Relaxed structures from a DFT study of interstitial O near the interface of amorphous SiO2 on amorphous InGaZnO4

They can include metastable forms and reference structures, such as a clean host or a free molecule. Learned potentials proposed many of the starting structures, and made any amorphous part.

A periodic cell (Ga40In40O301Si70Zn40, charge -1, net moment 1 μB), relaxed in HSE06:
491
Lattice="11 11 0 -11 11 0 0 0 26.3236" pbc="T T T"
Si -1.725 10.063 0.046
O 7.517 10.131 0.047
O 4.65 10.413 0.011
O -4.392 15.591 0.034
O -3.415 9.954 0.118
Si 9.174 10.042 0.131
O -6.318 10.268 0.095
O -1.29 11.549 0.283
Zn 0.639 5.691 0.417
O 1.494 7.608 0.419
O -4.341 12.88 0.415
O 6.687 12.921 0.401
O 1.867 2.248 0.559
O 9.807 11.493 0.582
Zn -2.219 13.114 0.574
Zn 8.736 13.142 0.575
O -6.549 14.566 0.575
O 4.671 14.79 0.551
O 1.651 18.362 0.567
In 4.966 5.807 0.704
O -9.023 10.205 0.741
Ga -4.77 11.126 0.698
Ga 6.157 11.21 0.716
Zn 0.288 16.864 0.725
O 2.056 10.512 0.816
O 2.18 13.55 0.764
O -1.311 6.008 0.899
In -5.527 5.771 0.965
O -4.225 7.382 1.101
O 6.338 7.536 1.097
O -1.02 9.09 1.159
O -1.634 17.027 1.204
O -1.367 19.971 1.214
In -10.245 11.709 1.505
Zn 2.833 3.453 1.861
In -2.232 7.524 1.864
Ga 0.931 8.759 1.851
In -2.743 18.567 1.892
Zn 2.992 14.92 2.011
Ga 1.263 19.586 1.996
O -1.997 3.222 2.142
O 1.056 4.638 2.137
O -1.919 14.198 2.141
In 1.925 12.036 2.232
O 1.04 15.733 2.221
O -4.847 10.801 2.474
O 6.057 10.777 2.475
O 4.366 5.517 2.634
Zn 4.649 9.351 2.708
O 4.35 16.413 2.701
Ga -0.352 3.615 2.819
O 2.738 8.462 2.801
Zn -6.276 9.462 2.828
O -8.084 8.518 2.87
Ga -0.308 14.596 2.871
O -0.016 7.471 3.044
O 0.337 1.932 3.13
O 0.753 10.236 3.138
O 0.178 18.466 3.081
O 0.733 21.181 3.05
O 5.983 13.826 3.2
O -4.919 13.904 3.162
O 3.524 10.931 3.334
O 0.458 13.007 3.334
O -7.326 10.982 3.444
Zn -3.091 13.502 3.47
O 3.137 13.549 3.462
Zn 7.843 13.504 3.478
O -2.768 8.533 3.615
O -7.681 13.797 3.581
Zn 3.701 7.001 3.736
O 8.124 8.538 3.711
Ga -5.468 15.566 3.718
Zn 0.888 5.874 3.764
Zn -3.497 10.308 3.819
Ga 5.566 15.497 3.822
Zn 3.754 18.025 3.812
O -3.949 5.579 3.907
Zn 7.426 10.311 3.868
In 5.028 12.193 4.032
In -5.905 12.306 4.004
O -3.97 16.657 3.951
Zn 0.846 16.861 3.967
Ga 2.266 9.814 4.124
Ga -8.72 10.088 4.122
O -2.379 11.855 4.223
O 8.557 11.863 4.233
O -5.767 8.226 4.336
O 5.145 8.249 4.307
O -0.616 4.505 4.468
O -0.635 15.504 4.51
In -0.36 0.681 4.673
In -0.326 11.609 4.674
In -0.983 19.17 4.658
Zn -4.081 7.396 4.816
In -0.996 8.151 4.763
O 2.418 6.159 4.917
Zn 6.848 7.4 4.94
O 2.484 17.151 4.95
Ga -8.372 13.248 5.146
Ga 2.564 13.223 5.194
O 6.19 10.92 5.285
O -4.721 10.953 5.263
In -2.551 4.938 5.373
O -9.277 11.643 5.358
O 1.758 11.576 5.408
O -6.18 15.641 5.447
In -2.586 15.949 5.373
O 4.784 15.586 5.481
O -8.451 9.105 5.65
O -3.67 14.158 5.607
O 7.307 14.179 5.599
O -0.523 20.871 5.645
O 2.622 9.023 5.704
O -0.455 9.83 5.734
O -2.386 6.952 5.809
O -2.309 17.959 5.822
O -6.696 12.907 5.94
O 4.262 12.888 5.919
Zn 5.075 9.333 5.985
Zn -5.813 9.385 5.982
O 0.2 7.017 6.121
O 0.241 18.053 6.059
Ga 3.19 4.998 6.246
O -0.894 1.915 6.296
O 1.906 3.571 6.296
Zn -0.085 3.695 6.34
In -3.064 12.23 6.344
O -0.875 12.847 6.328
Zn -0.128 14.644 6.342
O 1.879 14.588 6.268
Ga 3.175 16 6.318
In 7.921 12.261 6.356
Ga 1.907 7.523 6.502
Ga 1.938 18.579 6.478
Ga -5.331 14.53 6.714
Ga 5.663 14.538 6.761
O -4.73 7.978 7.011
O 6.279 7.96 6.962
In -8.968 10.514 7.227
In 2.013 10.491 7.248
O -1.529 4.799 7.285
O -1.528 15.793 7.284
O 3.013 6.38 7.432
O 3.042 17.439 7.438
Ga -0.973 17.657 7.431
Ga -0.962 6.633 7.524
O -6.716 10.173 7.54
O -2.801 10.539 7.526
O 8.185 10.55 7.482
Zn -0.942 20.834 7.537
Zn -0.938 9.831 7.61
O 4.263 10.159 7.565
O -4.832 12.848 7.62
O 6.135 12.856 7.619
O -4.4 4.918 7.703
Ga -6.467 11.999 7.661
Ga 4.514 11.981 7.656
O -4.382 15.921 7.674
Ga -3.44 8.864 7.938
Ga 7.563 8.871 7.901
O -6.966 14.901 7.898
O 3.996 14.917 7.913
O 1.611 8.624 8.182
O -8.239 12.27 8.176
O 2.757 12.27 8.192
O -1.746 19.15 8.245
O 1.628 19.656 8.174
Zn -0.628 1.669 8.324
O -1.754 8.126 8.279
Ga 2.41 3.041 8.412
Zn 5.731 6.623 8.39
Zn -5.29 6.652 8.394
O -10.676 10.995 8.393
Zn -0.623 12.658 8.351
O 8.496 13.238 8.45
O 0.341 10.985 8.459
O -2.485 13.243 8.474
Ga 2.405 14.03 8.47
Ga -3.02 4.037 8.608
Ga -3.011 15.038 8.593
O 0.571 3.259 8.739
O 0.383 17.188 8.739
O 0.385 6.16 8.799
O 0.577 14.268 8.752
In 2.315 6.974 9.39
Ga -4.153 12.496 9.396
Ga 6.827 12.489 9.408
In 2.302 17.991 9.382
O 4.378 7.643 9.489
O -6.633 7.66 9.52
O -4.14 9.121 9.638
O 6.868 9.127 9.602
Ga -0.206 15.719 9.626
Ga -0.2 4.676 9.67
In -6.236 9.64 9.696
In 4.769 9.621 9.717
O -5.953 11.727 9.677
O 5.049 11.712 9.681
Zn -6.16 15.081 9.803
Zn 4.848 15.11 9.835
O -2.036 4.897 9.931
O -4.359 14.317 9.934
O 6.638 14.308 9.941
O -2.035 15.902 9.926
Zn 0.938 9.643 9.984
Zn 0.939 20.655 9.952
O -7.879 14.03 10.231
O 3.143 14.026 10.262
O -4.702 6.128 10.442
O -4.683 17.15 10.434
O 3.508 5.569 10.566
O 3.497 16.576 10.563
O -8.128 10.138 10.741
O 2.876 10.125 10.751
O 10.329 10.366 10.826
O 7.684 11.729 10.846
In -2.64 9.705 10.916
In 8.374 9.696 10.892
O -0.682 10.347 10.854
O -3.326 11.731 10.851
In -7.829 12.137 10.99
In 3.172 12.124 10.999
O 1.404 7.996 11.096
O 1.401 19.009 11.088
Ga -3.058 5.838 11.22
Ga -3.046 16.845 11.212
O 0.547 4.967 11.335
Ga -6.216 6.748 11.316
Ga 4.797 6.735 11.313
O 0.54 15.988 11.304
O -1.209 2.515 11.45
O -1.213 13.506 11.447
Zn 2.388 4.286 11.517
Zn 2.373 15.298 11.512
O -2.004 7.259 11.688
O -1.997 18.278 11.67
Ga -0.39 0.901 11.843
Ga -0.398 11.896 11.849
In -3.241 13.674 11.801
In 7.763 13.668 11.813
O 1.305 1.589 11.995
O 1.303 12.577 11.987
O -6.248 8.483 12.088
O 4.758 8.485 12.065
In 0.145 6.902 12.349
In 0.148 17.911 12.34
O -5.254 13.507 12.357
O 5.75 13.499 12.365
Zn -0.404 3.834 12.64
O -3.382 4.637 12.582
Zn -0.412 14.844 12.607
O -3.376 15.644 12.576
In -8.294 8.924 12.724
In 2.704 8.912 12.732
O -3.418 9.475 12.823
O 7.581 9.484 12.796
O 4.588 5.709 13.072
O -7.365 12.145 13.063
O 3.633 12.139 13.068
O 4.577 16.704 13.075
O 2.21 6.856 13.386
O -1.053 11.04 13.412
O 9.949 11.036 13.4
O 2.462 15.174 13.447
O 2.207 17.863 13.386
O 2.48 4.169 13.454
Zn -2.479 7.891 13.542
Ga -5.235 9.196 13.543
Ga 5.765 9.198 13.528
Si -5.855 12.544 13.543
Si 5.141 12.542 13.55
Zn -2.476 18.905 13.525
O -0.725 5.493 13.674
O -0.587 8.377 13.699
O -5.053 11.133 13.668
O 5.947 11.131 13.673
Zn -3.076 11.207 13.721
Zn 7.928 11.207 13.708
O -0.731 16.498 13.653
O -0.583 19.383 13.695
O -9.617 10.125 13.772
O 1.378 10.117 13.775
Si 3.14 5.621 13.892
In -5.014 15.228 13.889
In 5.976 15.229 13.89
Si 3.129 16.621 13.893
In 1.938 2.058 14
O -2.752 13.093 13.997
In 1.928 13.063 13.987
O 8.253 13.094 14.009
O -0.119 13.687 14.144
Si -0.154 20.872 14.149
O -0.115 2.67 14.164
Si -0.16 9.868 14.153
O -4.319 7.778 14.434
O 6.686 7.785 14.411
O -6.896 9.238 14.536
O 4.098 9.214 14.524
O -5.845 13.544 14.782
O 5.137 13.548 14.784
Si -1.511 2.535 14.985
Si -1.513 13.538 14.966
Si -1.214 5.446 15.211
Si -1.229 16.442 15.187
O -2.325 6.631 15.426
O -2.326 17.637 15.408
O -1.878 4.015 15.547
O -4.63 5.31 15.521
O 3.436 5.644 15.481
O -1.902 15.015 15.521
O -4.631 16.323 15.513
O 3.422 16.627 15.483
Si -3.971 6.729 15.637
Si -3.971 17.742 15.621
O -0.673 10.011 15.703
O -0.656 21.016 15.7
O -8.871 12.998 15.972
O 2.132 12.989 15.956
Si -6.918 9.712 16.098
Si 4.07 9.685 16.09
O -1.28 1.528 16.222
O 0.051 5.695 16.165
O -1.264 12.537 16.204
O 0.033 16.661 16.151
O -5.619 10.648 16.312
O 5.383 10.603 16.289
O -8.239 10.513 16.536
O 2.752 10.496 16.522
O -3.115 10.803 16.54
O 7.893 10.757 16.533
Si -1.503 11.007 16.665
Si 9.5 10.992 16.669
Si 3.614 5.122 17.007
O 6.68 7.405 17.047
Si 3.59 16.117 17.015
O -4.321 7.379 17.07
O -6.733 8.475 17.104
O 4.249 8.456 17.109
Si 2.476 11.988 17.134
O -6.599 14.736 17.052
O 4.392 14.74 17.085
Si -8.519 12.001 17.154
Si -4.502 11.218 17.305
Si 6.498 11.181 17.279
O 6.309 12.781 17.427
O -4.698 12.812 17.503
O 2.123 4.966 17.633
O 2.091 15.959 17.63
Si 0.568 16.494 17.648
Si 0.602 5.499 17.658
Si -5.719 7.495 17.881
Si 5.29 7.492 17.877
O 4.489 6.104 17.956
O -7.225 12.438 18.042
O 3.785 12.407 18.007
Si 4.953 13.52 17.951
Si -6.065 13.561 17.994
O 4.453 17.12 17.953
O -1.049 10.747 18.182
O 9.95 10.735 18.188
O -9.724 11.919 18.222
O 1.27 11.94 18.206
O 0.558 6.963 18.346
O 0.532 17.981 18.293
O -0.362 4.493 18.481
O -0.404 15.526 18.515
O -4.571 10.533 18.769
O 6.402 10.528 18.755
Si -0.068 11.707 19.044
Si -0.062 0.684 19.056
O -0.899 2.04 19.298
O 5.759 8.05 19.329
O -5.264 8.065 19.336
O -0.931 13.054 19.276
O 5.323 14.07 19.436
O -5.754 14.184 19.457
O 2.558 19.059 19.633
O 2.584 8.03 19.688
Si 1.102 18.359 19.739
Si -0.647 3.554 19.761
Si 1.116 7.354 19.797
Si -0.683 14.555 19.779
Si -5.171 9.588 19.922
Si 5.849 9.565 19.922
O -6.707 9.923 20.333
O 4.332 9.874 20.4
O 3.07 15.037 20.364
O 0.137 8.429 20.5
O -10.706 11.007 20.468
O 0.299 11.052 20.462
O 0.118 19.383 20.502
O -1.937 4.088 20.605
O 3.059 4.08 20.622
O 1.256 17.007 20.596
O 1.228 6.032 20.697
O 0.619 14.485 20.723
Si 4.637 14.842 20.655
O -1.922 15.069 20.703
O 0.613 3.523 20.753
Si -6.361 14.866 20.775
Si -7.704 8.785 20.884
Si 3.302 8.761 20.949
O 5.232 16.336 20.863
O 5.242 5.343 21.07
Si 1.738 15.558 21.086
O 6.741 9.752 21.246
Si 1.684 4.596 21.269
Si 0.598 9.741 21.339
O -4.331 9.757 21.28
Si 0.578 20.695 21.344
O -8.858 9.524 21.739
O 2.156 9.579 21.739
O -6.957 7.632 21.754
O 3.961 7.604 21.873
O -6.056 13.918 22.037
O 4.812 14.003 22.027
Si -5.983 6.384 22.069
Si -2.26 3.941 22.179
Si 4.886 6.344 22.294
Si -2.242 14.99 22.29
O -4.514 6.926 22.404
O 7.385 14.117 22.416
O -3.485 14.007 22.568
O 6.308 6.972 22.711
O -0.202 9.849 22.715
Si 6.729 10.398 22.748
O 1.953 15.683 22.67
O -0.227 20.787 22.716
O -2.1 8.021 22.778
Si -4.278 10.327 22.811
O 6.039 11.858 22.766
O -1.002 3.262 22.914
O 1.746 4.721 22.859
O -2.424 5.393 22.917
O -4.94 11.791 22.939
Si 6.015 13.445 22.943
O -2.577 16.451 22.928
O -2.217 19.076 22.92
Si -4.916 13.393 23.032
O -2.696 10.566 23.102
O 8.301 10.652 23.091
O -0.899 14.536 23.069
Si -3.116 6.843 23.166
O 4.393 16.547 23.335
Si -3.219 17.88 23.316
Si -1.585 9.443 23.387
Si 9.377 9.506 23.428
O 4.219 5.479 23.511
O 6.033 9.46 23.83
O -4.927 9.312 23.862
Si 2.944 16.031 23.875
Si 2.74 5.007 24.137
O 2.14 6.715 24.346
Si -0.535 3.275 24.463
O 2.9 3.337 24.531
O -5.254 13.857 24.544
O 5.748 13.857 24.489
O 0.577 2.122 24.666
Si -0.546 14.581 24.651
O 2.356 17.288 24.705
O -3.355 6.86 24.776
O 2.971 14.7 24.792
O 0.644 13.529 24.938
O -3.399 17.93 24.939
O -1.346 9.335 24.971
O 2.7 9.27 24.984
O -8.163 11.689 25.041
O -1.317 20.541 25.009
O -0.154 4.751 25.057
O -8.123 8.938 25.056
O 2.861 12.009 25.094
Si 2.108 2.151 25.251
O -1.942 3.048 25.273
O -0.283 16.063 25.284
O -1.989 14.251 25.365
Si 2.607 7.731 25.526
Si 2.176 13.448 25.468
In -2.234 5.216 25.608
In -4.738 8.36 25.623
In 6.057 8.498 25.575
Si 2.811 18.454 25.714
O 2.615 5.292 25.828
Si -7.89 10.328 25.884
Si 3.055 10.582 25.867
In -2.476 16.255 25.858
O 4.188 7.432 25.953
Si 5.943 14.235 26.046
Si -5.189 14.162 26.125
O -6.628 7.179 26.168
O -4.089 4.541 26.252

A periodic cell (Ga40In40O301Si70Zn40, charge -2), relaxed in HSE06:
491
Lattice="11 11 0 -11 11 0 0 0 26.3236" pbc="T T T"
Si -1.72 10.037 0.033
O -4.588 15.564 0.044
O -3.409 9.939 0.102
Si 9.154 10.129 0.106
O -6.316 10.281 0.096
O -1.266 11.522 0.239
O 1.412 7.641 0.318
Zn 0.703 5.663 0.393
O -4.268 12.833 0.422
O 6.68 12.998 0.393
O 1.756 2.242 0.542
In 4.463 5.488 0.466
O 4.663 14.842 0.537
O 9.81 11.567 0.565
Zn -2.183 13.076 0.58
Zn 8.72 13.2 0.565
O -6.607 14.23 0.59
O 1.641 18.38 0.578
Ga -4.756 11.099 0.707
Ga 6.178 11.272 0.682
O -9.006 10.211 0.773
O 2.023 10.505 0.788
O 2.208 13.536 0.784
Zn 0.181 16.953 0.808
O -1.282 5.987 0.889
In -5.526 5.799 0.977
O -4.206 7.389 1.113
O -1.036 9.083 1.171
O -1.439 20.086 1.238
O 6.185 8.141 1.297
O -1.781 17.136 1.274
In -10.286 11.696 1.506
Ga 0.909 8.722 1.802
Zn 2.735 3.33 1.87
In -2.2 7.483 1.897
In -2.868 18.738 1.862
Zn 3.019 14.906 1.998
Ga 1.318 19.606 2.005
O -1.899 14.215 2.121
O -2 3.236 2.159
O 1.059 4.624 2.178
In 1.966 11.986 2.238
O 1.032 15.751 2.216
O 4.41 5.486 2.523
O -4.821 10.781 2.483
O 6.194 10.944 2.468
Zn 5.022 9.238 2.555
O 2.622 8.298 2.73
O 4.363 16.42 2.72
Ga -0.355 3.615 2.84
O -8.045 8.522 2.887
Zn -6.242 9.453 2.854
Ga -0.28 14.58 2.861
O -0.081 7.436 3.029
O 0.344 1.931 3.148
O -4.875 13.889 3.147
O 0.206 18.474 3.057
O 0.754 21.183 3.071
O 0.807 10.202 3.151
O 3.64 10.792 3.212
O 5.987 13.859 3.224
O 0.471 12.983 3.289
O 3.162 13.491 3.444
O -7.284 10.969 3.492
Zn -3.049 13.481 3.459
Zn 7.835 13.496 3.474
Zn 3.737 6.96 3.607
O -7.665 13.77 3.583
Ga -5.437 15.568 3.635
O -2.75 8.519 3.651
Zn 0.914 5.891 3.752
O 8.124 8.582 3.755
Zn -3.459 10.303 3.819
Ga 5.593 15.527 3.841
Zn 3.778 18.028 3.836
O -3.92 5.606 3.945
Zn 7.476 10.367 3.896
O -3.963 16.665 3.935
Ga 2.394 9.666 3.976
In 5.028 12.169 3.973
In -5.873 12.314 4.004
Zn 0.859 16.864 3.962
Ga -8.7 10.097 4.14
O -2.325 11.842 4.213
O 5.139 8.224 4.258
O 8.588 11.907 4.288
O -5.743 8.225 4.367
O -0.609 4.5 4.492
O -0.615 15.489 4.504
In -0.971 19.173 4.632
In -0.333 0.692 4.701
In -0.257 11.588 4.661
In -0.951 8.164 4.77
O 2.468 6.17 4.895
Zn -4.045 7.41 4.868
Zn 6.852 7.404 4.923
O 2.49 17.161 4.955
Ga 2.607 13.245 5.202
Ga -8.345 13.25 5.16
O 6.179 10.926 5.272
O -4.679 10.964 5.266
In -2.573 15.947 5.335
In -2.526 4.936 5.392
O -9.253 11.65 5.381
O 1.799 11.623 5.402
O -6.154 15.614 5.387
O 4.802 15.623 5.495
O -3.635 14.145 5.596
O 7.321 14.192 5.632
O -0.516 20.869 5.646
O 2.688 9.05 5.652
O -8.449 9.11 5.663
O -0.423 9.835 5.762
O -2.296 17.951 5.806
O -2.31 6.949 5.854
Zn 5.053 9.358 5.913
O 4.316 12.922 5.903
Zn -5.782 9.404 5.986
O -6.665 12.918 5.953
O 0.244 18.058 6.047
O 0.284 7.026 6.109
Ga 3.233 4.995 6.202
O -0.857 1.922 6.33
O 1.935 3.591 6.287
Zn -0.053 3.701 6.337
In -3.019 12.222 6.334
O -0.836 12.83 6.321
Zn -0.119 14.638 6.332
O 1.899 14.608 6.262
Ga 3.189 16.018 6.325
In 7.944 12.277 6.386
Ga 2.009 7.532 6.452
Ga 1.935 18.585 6.479
Ga -5.313 14.505 6.671
Ga 5.677 14.539 6.753
O 6.253 7.976 6.897
O -4.686 7.977 7.006
In -8.953 10.52 7.243
In 2.026 10.502 7.191
O -1.491 4.797 7.306
O -1.534 15.789 7.269
O 3.224 6.435 7.377
O 3.044 17.453 7.444
Ga -0.985 17.656 7.407
Ga -0.923 6.647 7.483
O -6.7 10.175 7.54
O 4.282 10.168 7.548
O 8.168 10.532 7.476
Zn -0.956 20.838 7.533
Zn -0.913 9.837 7.631
O -2.779 10.543 7.553
Ga 4.53 11.987 7.625
O -4.803 12.836 7.612
O 6.15 12.859 7.636
O -4.385 4.923 7.713
Ga -6.442 12 7.678
O -4.423 15.918 7.654
Ga 7.538 8.84 7.889
Ga -3.4 8.856 7.948
O -6.947 14.929 7.895
O 4.01 14.929 7.917
Zn 5.416 6.603 8.09
O 1.675 8.619 8.126
O -8.215 12.282 8.196
O 2.778 12.28 8.167
O -1.761 19.144 8.23
O 1.634 19.661 8.183
Zn -0.595 1.684 8.341
O -1.71 8.125 8.295
Zn -0.593 12.659 8.341
Ga 2.459 3.062 8.444
Zn -5.269 6.657 8.398
O -10.672 10.99 8.394
O 0.384 10.982 8.463
O -2.455 13.248 8.45
O 8.515 13.24 8.465
Ga 2.419 14.036 8.464
Ga -3 4.041 8.611
Ga -3.019 15.048 8.566
O 0.59 14.277 8.746
O 0.377 17.194 8.724
O 0.616 3.262 8.768
O 0.446 6.149 8.751
In 2.32 7.006 9.373
Ga -4.104 12.477 9.372
Ga 6.825 12.495 9.419
In 2.299 17.995 9.381
O 4.398 7.647 9.479
O -6.624 7.659 9.518
O -4.122 9.09 9.642
O 6.865 9.123 9.593
Ga -0.218 15.727 9.608
Ga -0.18 4.696 9.65
In -6.219 9.636 9.701
In 4.774 9.629 9.686
O -5.921 11.714 9.675
O 5.051 11.717 9.692
Zn 4.857 15.119 9.828
Zn -6.074 15.164 9.808
O -2.018 4.913 9.931
O -4.315 14.288 9.922
O 6.651 14.316 9.949
O -2.046 15.91 9.907
Zn 0.942 20.662 9.948
Zn 0.968 9.679 9.983
O 3.149 14.031 10.259
O -7.806 14.055 10.25
O -4.703 6.123 10.448
O -4.76 16.993 10.507
O 3.447 5.62 10.564
O 3.489 16.584 10.565
O -8.116 10.148 10.745
O 2.886 10.129 10.744
O -0.672 10.347 10.848
O 10.326 10.366 10.824
O -3.303 11.707 10.841
In -2.621 9.675 10.922
In 8.37 9.7 10.871
O 7.687 11.734 10.855
In 3.192 12.128 10.992
In -7.8 12.151 10.986
O 1.392 8.02 11.088
O 1.395 19.016 11.086
Ga -3.052 5.846 11.217
Ga -3.079 16.812 11.211
O 0.543 4.984 11.329
Ga -6.219 6.749 11.316
Ga 4.779 6.739 11.308
O 0.525 15.992 11.293
O -1.202 2.519 11.447
O -1.209 13.503 11.44
Zn 2.391 4.296 11.509
Zn 2.358 15.3 11.5
O -2.007 7.277 11.686
O -2.027 18.252 11.664
Ga -0.383 0.904 11.834
Ga -0.396 11.895 11.842
In -3.241 13.654 11.789
In 7.771 13.68 11.813
O 1.316 1.589 11.981
O 1.31 12.566 11.978
O -6.25 8.482 12.091
O 4.745 8.48 12.073
In 0.15 6.912 12.349
O -5.252 13.497 12.349
In 0.133 17.913 12.326
O 5.756 13.501 12.367
Zn -0.395 3.843 12.632
O -3.38 4.648 12.583
Zn -0.438 14.855 12.601
O -3.334 15.612 12.6
In -8.3 8.93 12.719
In 2.699 8.917 12.732
O -3.421 9.467 12.826
O 7.569 9.484 12.775
O 4.566 5.695 13.076
O -7.364 12.147 13.069
O 3.636 12.142 13.065
O 4.572 16.706 13.076
O 2.198 6.861 13.388
O -1.051 11.037 13.407
O 9.947 11.043 13.391
O 2.454 15.175 13.435
O 2.201 17.866 13.378
O 2.452 4.172 13.452
Ga -5.24 9.196 13.546
Ga 5.754 9.203 13.528
Si -5.851 12.546 13.544
Zn -2.495 18.901 13.505
Zn -2.481 7.887 13.554
Si 5.142 12.544 13.552
O -0.731 5.501 13.671
O -0.59 8.378 13.71
O -5.054 11.13 13.669
O 5.946 11.132 13.677
Zn -3.076 11.198 13.708
Zn 7.926 11.211 13.67
O -0.717 16.504 13.661
O -0.602 19.387 13.674
O -9.627 10.12 13.776
O 1.375 10.116 13.789
Si 3.123 5.619 13.896
In -5.009 15.232 13.874
In 5.971 15.231 13.883
Si 3.118 16.621 13.886
In 1.937 2.062 13.995
O -2.755 13.076 13.991
In 1.921 13.065 13.974
O 8.25 13.096 13.999
O -0.128 13.69 14.134
Si -0.169 20.871 14.141
O -0.117 2.67 14.155
Si -0.165 9.87 14.162
O -4.326 7.781 14.445
O 6.68 7.797 14.411
O 4.088 9.227 14.531
O -6.901 9.25 14.537
O -5.835 13.551 14.778
O 5.137 13.551 14.785
Si -1.513 2.533 14.976
Si -1.522 13.537 14.954
Si -1.216 5.447 15.21
Si -1.243 16.44 15.185
O -2.333 6.627 15.429
O -2.337 17.637 15.401
O -1.878 4.013 15.54
O -4.637 5.306 15.518
O 3.415 5.644 15.485
O -1.925 15.013 15.501
O -4.648 16.334 15.502
O 3.398 16.623 15.479
Si -3.98 6.725 15.643
Si -3.981 17.748 15.617
O -0.692 10.021 15.708
O -0.683 21.008 15.69
O 2.131 12.99 15.941
O -8.876 13.001 15.97
Si -6.923 9.725 16.099
Si 4.056 9.695 16.099
O -1.289 1.522 16.21
O 0.048 5.698 16.163
O -1.268 12.549 16.203
O 0.003 16.638 16.172
O 5.365 10.618 16.299
O -5.63 10.667 16.319
O -8.244 10.521 16.543
O 2.735 10.501 16.541
O -3.127 10.822 16.558
O 7.877 10.76 16.551
Si -1.515 11.023 16.672
Si 9.485 10.99 16.666
Si 3.604 5.125 17.012
O 6.672 7.41 17.044
Si 3.566 16.11 17.01
O -4.336 7.365 17.079
O -6.737 8.482 17.097
O 4.242 8.463 17.113
Si 2.458 12.001 17.136
O -6.607 14.74 17.057
O 4.385 14.742 17.078
Si -8.527 12.01 17.159
Si -4.517 11.23 17.323
Si 6.483 11.185 17.293
O 6.296 12.785 17.44
O -4.715 12.821 17.543
O 2.115 4.97 17.64
O 2.07 15.928 17.626
Si 0.594 5.506 17.66
Si 0.553 16.481 17.664
Si -5.74 7.49 17.88
Si 5.284 7.497 17.88
O 4.418 17.124 17.947
O 4.483 6.109 17.953
O 3.766 12.419 18.012
Si 4.939 13.526 17.955
Si -6.083 13.578 18.022
O -7.243 12.451 18.057
O 9.946 10.735 18.181
O -1.062 10.779 18.192
O -9.736 11.925 18.222
O 1.242 11.988 18.199
O 0.548 6.971 18.343
O 0.554 17.981 18.277
O -0.373 4.495 18.47
O -0.425 15.547 18.564
O -4.589 10.524 18.777
O 6.38 10.531 18.768
Si -0.074 0.688 19.055
Si -0.084 11.742 19.057
O -0.913 2.044 19.29
O 5.761 8.049 19.33
O -5.29 8.056 19.336
O -0.959 13.081 19.316
O 5.303 14.085 19.436
O -5.788 14.221 19.479
O 2.566 19.061 19.64
O 2.572 8.017 19.704
Si 1.109 18.361 19.728
Si -0.654 3.559 19.755
Si 1.097 7.356 19.802
Si -0.716 14.581 19.834
Si -5.179 9.573 19.931
Si 5.838 9.561 19.936
O -6.707 9.921 20.365
O 4.319 9.857 20.412
O 3.035 15.018 20.359
O 0.123 8.45 20.486
O -10.725 11.008 20.468
O 0.302 11.073 20.461
O 0.11 19.384 20.469
O -1.953 4.095 20.585
O 1.251 17.01 20.588
O 0.603 3.522 20.745
O 3.038 4.112 20.66
O 1.177 6.03 20.693
Si 4.603 14.842 20.657
O 0.586 14.499 20.776
Si -6.386 14.883 20.818
O -1.942 15.113 20.77
Si -7.715 8.787 20.904
O 5.181 16.341 20.87
Si 3.288 8.747 20.969
Si 1.723 15.566 21.1
O 5.231 5.344 21.154
Si 1.649 4.609 21.302
O -4.314 9.715 21.275
Si 0.59 9.754 21.334
O 6.732 9.755 21.258
Si 0.552 20.687 21.334
O -8.885 9.521 21.74
O 2.143 9.589 21.737
O -6.975 7.636 21.781
O 3.939 7.596 21.893
O -6.07 13.9 22.049
O 4.778 13.999 22.024
Si -5.999 6.386 22.086
Si -2.279 3.945 22.159
Si 4.832 6.335 22.381
O -4.519 6.915 22.392
O 7.349 14.148 22.385
Si -2.284 15.021 22.36
O -3.494 13.984 22.592
O -2.105 8.022 22.748
O -0.218 9.867 22.705
O 1.961 15.716 22.675
O -0.275 20.738 22.69
O 6.239 6.984 22.823
Si -4.283 10.3 22.803
Si 6.707 10.401 22.763
O 6.043 11.874 22.765
O -1.035 3.24 22.886
O 1.676 4.733 22.88
O -2.422 5.398 22.898
O -4.954 11.759 22.879
Si 5.996 13.46 22.935
Si -4.93 13.356 23.03
O -2.682 16.445 23.047
Si -3.117 6.845 23.149
O -2.709 10.552 23.123
O 8.28 10.632 23.116
O -0.925 14.612 23.14
O -2.268 19.047 23.052
Si -1.587 9.432 23.384
O 4.397 16.553 23.362
Si 9.357 9.492 23.467
Si -3.304 17.882 23.457
O 4.159 5.471 23.587
O 5.976 9.479 23.83
O -4.944 9.293 23.856
Si 2.94 16.045 23.894
Si 2.614 5.1 24.212
O 2.096 6.783 24.207
Si -0.551 3.26 24.433
O 2.82 3.361 24.509
O 5.725 13.892 24.474
O 0.535 2.086 24.632
O -5.26 13.752 24.557
Si -0.604 14.669 24.729
O 2.349 17.303 24.717
O -3.344 6.874 24.759
O 2.946 14.709 24.801
O -0.148 4.73 25.026
O -1.343 9.295 24.965
O 2.728 9.288 24.956
O 0.589 13.624 25.027
O -1.26 20.586 25.027
O -8.134 8.956 25.069
O -8.184 11.703 25.06
O 2.78 12.024 25.069
O -3.518 17.949 25.082
Si 2.066 2.168 25.234
O -1.969 3.07 25.244
Si 2.541 7.72 25.429
O -2.054 14.293 25.417
O -0.389 16.143 25.386
Si 2.139 13.469 25.489
In -2.21 5.233 25.59
In -4.724 8.35 25.621
In 5.883 8.559 25.599
Si 2.802 18.471 25.726
Si 3.027 10.602 25.846
O 4.127 7.401 25.936
Si -7.891 10.347 25.895
O 2.576 5.237 25.959
Si 5.936 14.291 26.024
In -2.628 16.234 26.001
Si -5.215 14.043 26.141
O -4.098 4.596 26.218
O -6.634 7.201 26.182
O 7.53 10.279 26.244
O 4.632 10.504 26.319
